Relaxed structures from a DFT study of the Σ17 (223)[1-10] symmetric tilt grain boundary in diamond-cubic Ge

They can include metastable forms and reference structures, such as a clean host or a free molecule. Learned potentials proposed many of the starting structures, and made any amorphous part.

One form of the boundary (Ge176), relaxed in r2SCAN:
176
Lattice="8.028 0 0 0 16.5502 0 0 0 30.779" pbc="T T T"
Ge 4.023 12.347 0.168
Ge 8.02 12.347 0.168
Ge 2.007 6.55 0.699
Ge 6.021 6.525 0.836
Ge 2.007 8.999 0.926
Ge 6.021 8.978 1.038
Ge 0.008 3.18 1.118
Ge 4.006 3.18 1.118
Ge 2.007 16.283 1.728
Ge 6.021 16.311 1.728
Ge 0.027 5.568 1.823
Ge 3.987 5.568 1.823
Ge 2.007 2.177 2.105
Ge 6.021 2.207 2.103
Ge 4.017 12.826 2.551
Ge 8.025 12.826 2.551
Ge 4.021 15.252 2.643
Ge 8.021 15.252 2.643
Ge 2.007 9.496 3.335
Ge 6.021 9.49 3.499
Ge 6.021 11.948 3.692
Ge 2.007 11.959 3.676
Ge 0.027 6.055 4.323
Ge 3.987 6.055 4.323
Ge 2.007 2.658 4.512
Ge 6.021 2.719 4.503
Ge 0.06 8.54 4.517
Ge 3.954 8.54 4.517
Ge 4.038 15.77 4.956
Ge 8.004 15.77 4.956
Ge 4.037 1.597 5.313
Ge 8.005 1.597 5.313
Ge 6.021 5.046 5.344
Ge 2.007 4.982 5.367
Ge 6.021 12.509 6.103
Ge 2.007 12.695 6.056
Ge 2.007 15.103 6.118
Ge 6.021 14.969 6.15
Ge 0.715 9.314 6.797
Ge 3.299 9.314 6.797
Ge 0.07 11.701 7.155
Ge 3.944 11.701 7.155
Ge 4.047 1.35 7.689
Ge 7.995 1.35 7.689
Ge 2.007 4.685 7.916
Ge 6.021 4.828 7.922
Ge 2.007 0.042 8.087
Ge 6.021 16.499 8.088
Ge 4.043 3.525 8.699
Ge 7.999 3.525 8.699
Ge 0.11 8.161 8.887
Ge 3.904 8.161 8.887
Ge 2.007 6.68 9.331
Ge 6.021 6.927 9.288
Ge 0.065 12.214 9.604
Ge 3.949 12.214 9.604
Ge 0.723 9.99 10.412
Ge 3.291 9.99 10.412
Ge 6.021 15.699 10.379
Ge 2.007 15.837 10.393
Ge 6.021 13.194 10.593
Ge 2.007 13.388 10.591
Ge 4.034 2.787 11.082
Ge 8.009 2.787 11.082
Ge 4.041 0.273 11.353
Ge 8.001 0.273 11.353
Ge 6.021 6.224 11.746
Ge 2.007 6.12 11.767
Ge 2.007 3.69 12.141
Ge 6.021 3.773 12.127
Ge 0.066 9.517 12.709
Ge 3.948 9.517 12.709
Ge 0.024 7.091 12.87
Ge 3.99 7.091 12.87
Ge 2.007 12.884 13.058
Ge 6.021 12.878 13.057
Ge 6.021 10.491 13.627
Ge 4.021 16.335 13.744
Ge 8.021 16.335 13.744
Ge 2.007 10.514 13.82
Ge 4.015 13.876 14.076
Ge 8.027 13.876 14.076
Ge 2.007 3.196 14.536
Ge 6.021 3.24 14.525
Ge 2.007 0.742 14.748
Ge 6.021 0.775 14.745
Ge 0.02 6.62 15.28
Ge 3.994 6.62 15.28
Ge 0.009 4.203 15.558
Ge 4.006 4.203 15.558
Ge 6.021 10 16.089
Ge 2.007 10.025 16.225
Ge 6.021 7.551 16.315
Ge 2.007 7.572 16.427
Ge 4.022 13.37 16.507
Ge 8.02 13.37 16.507
Ge 2.007 0.239 17.118
Ge 6.021 0.267 17.117
Ge 4.041 10.982 17.212
Ge 8.001 10.982 17.212
Ge 2.007 14.343 17.492
Ge 6.021 14.373 17.495
Ge 0.003 3.724 17.94
Ge 4.011 3.724 17.94
Ge 0.007 1.298 18.033
Ge 4.007 1.298 18.033
Ge 6.021 7.054 18.725
Ge 2.007 7.06 18.888
Ge 2.007 4.602 19.082
Ge 6.021 4.592 19.065
Ge 4.041 10.495 19.712
Ge 8.001 10.495 19.712
Ge 4.074 8.01 19.906
Ge 7.968 8.01 19.906
Ge 2.007 13.832 19.892
Ge 6.021 13.892 19.901
Ge 0.024 0.78 20.346
Ge 3.99 0.78 20.346
Ge 2.007 11.504 20.734
Ge 0.023 14.953 20.703
Ge 3.991 14.953 20.703
Ge 6.021 11.568 20.757
Ge 6.021 3.855 21.446
Ge 6.021 1.447 21.508
Ge 2.007 1.582 21.54
Ge 2.007 4.041 21.493
Ge 4.729 7.236 22.187
Ge 7.313 7.236 22.187
Ge 4.084 4.849 22.544
Ge 7.958 4.849 22.544
Ge 0.033 15.201 23.079
Ge 3.981 15.201 23.079
Ge 2.007 11.722 23.312
Ge 6.021 11.865 23.306
Ge 2.007 0.051 23.477
Ge 6.021 16.508 23.477
Ge 0.029 13.025 24.088
Ge 3.985 13.025 24.088
Ge 4.124 8.389 24.277
Ge 7.918 8.389 24.277
Ge 2.007 9.623 24.678
Ge 6.021 9.87 24.72
Ge 4.079 4.336 24.993
Ge 7.963 4.336 24.993
Ge 6.021 0.714 25.783
Ge 2.007 0.851 25.769
Ge 4.737 6.56 25.801
Ge 7.305 6.56 25.801
Ge 6.021 3.162 25.981
Ge 2.007 3.356 25.982
Ge 0.02 13.763 26.471
Ge 3.994 13.763 26.471
Ge 0.027 16.277 26.743
Ge 3.987 16.277 26.743
Ge 2.007 10.326 27.135
Ge 6.021 10.43 27.156
Ge 2.007 12.777 27.517
Ge 6.021 12.86 27.53
Ge 4.08 7.034 28.099
Ge 7.962 7.034 28.099
Ge 4.038 9.459 28.26
Ge 8.004 9.459 28.26
Ge 2.007 3.672 28.447
Ge 6.021 3.666 28.447
Ge 2.007 6.059 29.017
Ge 0.007 0.216 29.134
Ge 4.007 0.216 29.134
Ge 6.021 6.036 29.209
Ge 0.001 2.674 29.465
Ge 4.013 2.674 29.465
Ge 2.007 13.31 29.914
Ge 6.021 13.354 29.925
Ge 2.007 15.775 30.135
Ge 6.021 15.808 30.137
Ge 4.034 9.93 30.67
Ge 8.008 9.93 30.67

One form of the boundary (Ge176), relaxed in r2SCAN:
176
Lattice="8.028 0 0 0 16.5502 0 0 0 30.7654" pbc="T T T"
Ge 7.059 15.804 0.147
Ge 1.002 9.969 0.319
Ge 5.02 9.966 0.306
Ge 2.977 15.789 0.306
Ge 1 12.37 0.865
Ge 5.022 12.371 0.86
Ge 3.015 6.556 1.199
Ge 7.022 6.564 1.211
Ge 3.013 8.979 1.341
Ge 7.023 8.991 1.358
Ge 1.005 3.207 1.889
Ge 5.021 3.213 1.927
Ge 1.007 5.635 2.335
Ge 5.017 5.641 2.351
Ge 7.059 16.315 2.493
Ge 2.999 16.313 2.708
Ge 3.005 2.24 2.912
Ge 7.034 2.237 2.903
Ge 0.993 12.836 3.303
Ge 5.03 12.839 3.295
Ge 5.085 15.294 3.53
Ge 0.956 15.283 3.587
Ge 3.012 9.441 3.729
Ge 7.022 9.438 3.755
Ge 3.012 11.815 4.261
Ge 7.023 11.82 4.308
Ge 1.018 6.146 4.836
Ge 5 6.15 4.846
Ge 1.008 8.595 4.91
Ge 5.011 8.596 4.918
Ge 3.004 2.713 5.303
Ge 7.029 2.898 5.274
Ge 0.261 15.945 5.796
Ge 5.743 15.945 5.765
Ge 3.008 5.157 5.967
Ge 7.024 5.264 5.957
Ge 0.933 1.74 6.172
Ge 5.084 1.743 6.153
Ge 3.005 11.262 6.653
Ge 7.021 11.397 6.738
Ge 0.973 9.923 7.047
Ge 5.04 9.927 7.052
Ge 0.983 14.616 7.686
Ge 5.01 14.611 7.654
Ge 2.998 13.246 7.956
Ge 7.011 13.32 8.247
Ge 4.968 2.035 8.547
Ge 1.046 2.035 8.564
Ge 7.022 5.425 8.575
Ge 3.009 5.548 8.566
Ge 1.737 16.352 9.187
Ge 4.264 16.35 9.153
Ge 7.018 3.056 9.41
Ge 3.011 3.232 9.375
Ge 0.986 9.049 9.421
Ge 5.03 9.049 9.425
Ge 5.035 6.549 9.622
Ge 0.982 6.55 9.617
Ge 3.006 12.487 10.344
Ge 3.007 10 10.541
Ge 7.021 12.457 10.515
Ge 7.024 9.991 10.589
Ge 1.074 15.798 11.413
Ge 4.962 15.788 11.359
Ge 1.031 13.362 11.533
Ge 4.984 13.359 11.527
Ge 3.016 2.69 11.804
Ge 7.021 2.706 11.827
Ge 1.002 6.102 12.144
Ge 7.013 0.268 12.18
Ge 5.019 6.1 12.155
Ge 3.041 0.275 12.42
Ge 1.013 3.703 12.781
Ge 5.01 3.699 12.799
Ge 3.008 9.516 13.01
Ge 7.025 9.501 13.04
Ge 3.008 7.065 13.233
Ge 7.026 7.054 13.25
Ge 1.02 12.873 13.896
Ge 4.997 12.872 13.889
Ge 5.011 10.451 14.14
Ge 1.008 10.449 14.151
Ge 6.993 16.298 14.567
Ge 3.039 16.316 14.75
Ge 7.019 13.848 14.876
Ge 3.013 13.853 14.931
Ge 1.001 3.201 15.207
Ge 5.019 3.199 15.234
Ge 0.969 0.746 15.53
Ge 5.051 0.761 15.689
Ge 3.008 6.584 15.688
Ge 7.026 6.581 15.702
Ge 3.006 4.179 16.242
Ge 7.028 4.18 16.248
Ge 1.006 9.986 16.594
Ge 5.013 9.994 16.582
Ge 1.005 7.56 16.74
Ge 5.015 7.571 16.723
Ge 3.007 13.337 17.31
Ge 7.023 13.344 17.271
Ge 3.011 10.909 17.734
Ge 7.021 10.915 17.718
Ge 0.969 0.236 17.876
Ge 5.029 0.237 18.091
Ge 0.994 14.314 18.286
Ge 5.023 14.311 18.295
Ge 2.998 3.711 18.678
Ge 7.035 3.714 18.685
Ge 2.943 1.256 18.913
Ge 7.072 1.267 18.969
Ge 1.006 7.112 19.137
Ge 5.016 7.109 19.112
Ge 5.016 4.735 19.643
Ge 1.005 4.73 19.691
Ge 3.028 10.4 20.229
Ge 7.01 10.404 20.219
Ge 3.017 7.954 20.301
Ge 7.02 7.956 20.293
Ge 0.999 13.652 20.657
Ge 5.024 13.837 20.685
Ge 2.285 0.606 21.148
Ge 7.767 0.605 21.179
Ge 1.004 11.287 21.339
Ge 5.02 11.393 21.349
Ge 2.944 14.808 21.535
Ge 7.095 14.81 21.554
Ge 5.023 5.288 22.036
Ge 1.007 5.153 22.12
Ge 2.988 6.624 22.434
Ge 7.055 6.627 22.43
Ge 3.018 1.94 23.037
Ge 7.045 1.935 23.069
Ge 5.03 3.304 23.338
Ge 1.017 3.23 23.63
Ge 5.019 11.002 23.949
Ge 3.06 14.516 23.929
Ge 6.982 14.515 23.947
Ge 1.006 11.126 23.958
Ge 3.764 0.2 24.535
Ge 6.291 0.198 24.57
Ge 2.998 7.501 24.808
Ge 7.042 7.502 24.803
Ge 5.017 13.318 24.758
Ge 1.01 13.495 24.793
Ge 2.993 10.002 25.004
Ge 7.046 10 24.999
Ge 5.022 4.063 25.727
Ge 1.007 4.093 25.898
Ge 5.021 6.55 25.924
Ge 1.004 6.559 25.971
Ge 3.066 0.762 26.741
Ge 6.954 0.752 26.796
Ge 3.044 3.191 26.91
Ge 6.997 3.188 26.916
Ge 1.007 13.845 27.21
Ge 5.012 13.86 27.187
Ge 7.026 10.448 27.527
Ge 3.009 10.45 27.537
Ge 1.015 16.282 27.563
Ge 4.987 16.276 27.803
Ge 7.015 12.847 28.163
Ge 3.019 12.851 28.182
Ge 1.003 7.049 28.423
Ge 5.02 7.034 28.393
Ge 1.002 9.497 28.633
Ge 5.02 9.485 28.615
Ge 3.031 3.679 29.272
Ge 7.008 3.677 29.279
Ge 3.017 6.099 29.523
Ge 7.02 6.101 29.534
Ge 1.035 0.252 29.95
Ge 4.989 0.234 30.132
Ge 1.009 2.703 30.259
Ge 5.015 2.697 30.314
Ge 7.027 13.349 30.589
Ge 3.009 13.352 30.617

One form of the boundary (Ge176), relaxed in r2SCAN:
176
Lattice="8.028 0 0 4.014 16.5502 0 0 0 30.9738" pbc="T T T"
Ge 6.028 12.873 0.298
Ge 10.028 12.873 0.298
Ge 4.014 7.082 0.434
Ge 8.028 7.072 0.554
Ge 4.014 9.533 0.69
Ge 8.028 9.521 0.833
Ge 2.012 3.699 1.185
Ge 6.016 3.699 1.185
Ge 2.027 6.121 1.582
Ge 6.001 6.121 1.582
Ge 4.014 0.33 1.844
Ge 8.028 0.344 1.863
Ge 4.014 2.767 2.283
Ge 8.028 2.791 2.294
Ge 6.018 13.353 2.668
Ge 10.038 13.353 2.668
Ge 6.024 15.798 2.725
Ge 10.032 15.798 2.725
Ge 4.014 10.025 3.082
Ge 8.028 10.034 3.277
Ge 4.014 12.429 3.731
Ge 8.028 12.448 3.743
Ge 2.026 6.613 4.043
Ge 6.002 6.613 4.043
Ge 5.963 9.064 4.208
Ge 10.093 9.064 4.208
Ge 4.014 3.244 4.744
Ge 8.028 3.256 4.772
Ge 6.043 16.264 5.055
Ge 10.013 16.264 5.055
Ge 4.014 5.701 5.214
Ge 8.028 5.759 5.219
Ge 2.017 2.095 5.579
Ge 6.011 2.095 5.579
Ge 4.014 13.058 6.144
Ge 4.014 15.469 6.15
Ge 8.028 12.887 6.171
Ge 8.028 15.364 6.201
Ge 2.728 9.713 6.472
Ge 5.3 9.713 6.472
Ge 5.96 11.978 7.165
Ge 10.096 11.978 7.165
Ge 4.014 6.501 7.66
Ge 8.028 6.728 7.684
Ge 2.008 1.554 7.954
Ge 6.02 1.554 7.954
Ge 2.118 8.017 8.116
Ge 5.91 8.017 8.116
Ge 4.014 0.124 8.282
Ge 8.028 0.143 8.267
Ge 1.988 3.454 9.401
Ge 6.04 3.454 9.401
Ge 4.014 4.807 9.4
Ge 8.028 4.916 9.4
Ge 5.953 11.848 9.65
Ge 10.103 11.848 9.65
Ge 2.713 9.452 10.112
Ge 5.315 9.452 10.112
Ge 8.028 15.394 10.417
Ge 4.014 15.479 10.434
Ge 8.028 12.845 10.636
Ge 4.014 12.997 10.666
Ge 2.008 2.235 11.517
Ge 6.02 2.235 11.517
Ge 6.033 16.322 11.535
Ge 10.023 16.322 11.535
Ge 4.014 5.479 11.791
Ge 8.028 5.482 11.834
Ge 4.014 3.14 12.548
Ge 5.964 8.956 12.463
Ge 10.092 8.956 12.463
Ge 8.028 3.125 12.562
Ge 2.024 6.516 12.773
Ge 6.004 6.516 12.773
Ge 4.014 12.404 13.126
Ge 8.028 12.414 13.11
Ge 8.028 9.963 13.431
Ge 4.014 9.954 13.603
Ge 6.02 15.78 13.912
Ge 10.036 15.78 13.912
Ge 6.019 13.341 14.224
Ge 10.037 13.341 14.224
Ge 4.014 2.616 14.88
Ge 8.028 2.621 14.899
Ge 4.014 0.158 14.959
Ge 8.028 0.158 14.973
Ge 2.033 6.064 15.206
Ge 5.995 6.064 15.206
Ge 2.014 3.677 15.785
Ge 6.014 3.677 15.785
Ge 8.028 9.468 15.921
Ge 4.014 9.478 16.041
Ge 8.028 7.017 16.177
Ge 4.014 7.029 16.319
Ge 6.026 12.851 16.672
Ge 10.03 12.851 16.672
Ge 6.041 10.429 17.069
Ge 10.015 10.429 17.069
Ge 4.014 16.206 17.349
Ge 8.028 16.22 17.331
Ge 4.014 13.759 17.781
Ge 8.028 13.783 17.77
Ge 2.01 0.752 18.212
Ge 6.018 0.752 18.212
Ge 2.004 3.197 18.155
Ge 6.024 3.197 18.155
Ge 8.028 6.525 18.569
Ge 4.014 6.516 18.764
Ge 4.014 4.102 19.23
Ge 8.028 4.121 19.218
Ge 6.04 9.937 19.53
Ge 10.016 9.937 19.53
Ge 1.949 7.487 19.695
Ge 6.079 7.487 19.695
Ge 8.028 13.306 20.231
Ge 4.014 13.294 20.259
Ge 2.029 0.286 20.542
Ge 5.999 0.286 20.542
Ge 4.014 10.791 20.706
Ge 8.028 10.85 20.701
Ge 6.031 14.455 21.066
Ge 10.025 14.455 21.066
Ge 8.028 1.082 21.637
Ge 8.028 3.493 21.631
Ge 4.014 1.186 21.688
Ge 4.014 3.663 21.658
Ge 6.742 6.838 21.959
Ge 9.314 6.838 21.959
Ge 1.946 4.572 22.651
Ge 6.082 4.572 22.651
Ge 8.028 10.05 23.146
Ge 4.014 9.822 23.171
Ge 6.022 14.997 23.441
Ge 10.034 14.997 23.441
Ge 6.132 8.533 23.602
Ge 9.924 8.533 23.602
Ge 4.014 16.407 23.754
Ge 8.028 16.426 23.769
Ge 4.014 11.634 24.887
Ge 8.028 11.744 24.887
Ge 6.002 13.096 24.888
Ge 10.054 13.096 24.888
Ge 1.939 4.702 25.137
Ge 6.089 4.702 25.137
Ge 6.727 7.098 25.598
Ge 9.329 7.098 25.598
Ge 8.028 1.071 25.921
Ge 4.014 1.156 25.904
Ge 4.014 3.705 26.123
Ge 8.028 3.553 26.153
Ge 2.019 0.228 27.022
Ge 6.009 0.228 27.022
Ge 6.022 14.316 27.004
Ge 10.034 14.316 27.004
Ge 4.014 11.068 27.321
Ge 8.028 11.071 27.278
Ge 1.95 7.594 27.95
Ge 6.078 7.594 27.95
Ge 4.014 13.425 28.049
Ge 8.028 13.41 28.035
Ge 6.038 10.034 28.26
Ge 10.018 10.034 28.26
Ge 4.014 4.136 28.597
Ge 8.028 4.146 28.613
Ge 4.014 6.587 28.918
Ge 8.028 6.596 29.09
Ge 2.006 0.77 29.399
Ge 6.022 0.77 29.399
Ge 2.005 3.21 29.711
Ge 6.023 3.21 29.711
Ge 4.014 13.929 30.386
Ge 8.028 13.934 30.367
Ge 8.028 16.392 30.446
Ge 4.014 16.392 30.46
Ge 6.047 10.486 30.693
Ge 10.009 10.486 30.693

One form of the boundary (Ge88), relaxed in r2SCAN:
88
Lattice="4.014 0 0 0 16.5502 0 0 0 31.1574" pbc="T T T"
Ge 2.007 7.769 0.308
Ge 0 13.604 0.374
Ge 2.007 10.219 0.625
Ge 0 4.377 1.214
Ge 0 6.795 1.329
Ge 2.007 1.016 2.114
Ge 2.007 3.487 2.366
Ge 0 14.102 2.817
Ge 2.007 10.717 3.026
Ge 0 0.022 3.131
Ge 0 7.285 3.678
Ge 2.007 13.057 3.799
Ge 0 9.691 3.927
Ge 2.007 4.038 4.824
Ge 2.007 6.569 4.909
Ge 0 0.43 5.562
Ge 0 3.038 5.905
Ge 0 9.723 6.328
Ge 2.007 13.252 6.307
Ge 2.007 15.826 6.514
Ge 2.007 8.315 6.761
Ge 0 12.035 7.248
Ge 0 3.76 8.349
Ge 2.007 0.04 8.836
Ge 2.007 7.551 9.083
Ge 0 1.448 9.268
Ge 2.007 4.977 9.289
Ge 0 11.313 9.692
Ge 0 8.705 10.035
Ge 2.007 14.844 10.688
Ge 2.007 12.313 10.772
Ge 0 1.416 11.67
Ge 2.007 4.782 11.798
Ge 0 15.56 11.919
Ge 0 8.297 12.465
Ge 2.007 2.442 12.571
Ge 0 5.827 12.779
Ge 2.007 11.762 13.23
Ge 2.007 9.291 13.482
Ge 0 15.07 14.268
Ge 0 12.652 14.383
Ge 2.007 1.944 14.972
Ge 0 5.329 15.223
Ge 2.007 16.044 15.288
Ge 2.007 8.781 15.887
Ge 0 2.946 15.952
Ge 2.007 6.331 16.203
Ge 0 12.173 16.792
Ge 0 9.755 16.907
Ge 2.007 15.534 17.693
Ge 2.007 13.063 17.945
Ge 0 2.448 18.396
Ge 2.007 5.833 18.604
Ge 0 16.528 18.71
Ge 0 9.266 19.256
Ge 2.007 3.493 19.378
Ge 0 6.859 19.505
Ge 2.007 12.512 20.403
Ge 2.007 9.981 20.488
Ge 0 16.12 21.141
Ge 0 13.513 21.484
Ge 2.007 3.298 21.886
Ge 0 6.828 21.907
Ge 2.007 0.724 22.093
Ge 2.007 8.235 22.34
Ge 0 4.515 22.827
Ge 0 12.79 23.927
Ge 2.007 16.51 24.414
Ge 2.007 8.999 24.661
Ge 0 15.103 24.847
Ge 2.007 11.574 24.868
Ge 0 5.238 25.27
Ge 0 7.845 25.613
Ge 2.007 1.706 26.266
Ge 2.007 4.237 26.351
Ge 0 15.134 27.249
Ge 2.007 11.768 27.376
Ge 0 0.991 27.498
Ge 0 8.253 28.044
Ge 2.007 14.108 28.15
Ge 0 10.723 28.358
Ge 2.007 4.788 28.809
Ge 2.007 7.259 29.061
Ge 0 1.48 29.847
Ge 0 3.898 29.962
Ge 2.007 14.606 30.551
Ge 0 11.221 30.802
Ge 2.007 0.506 30.867
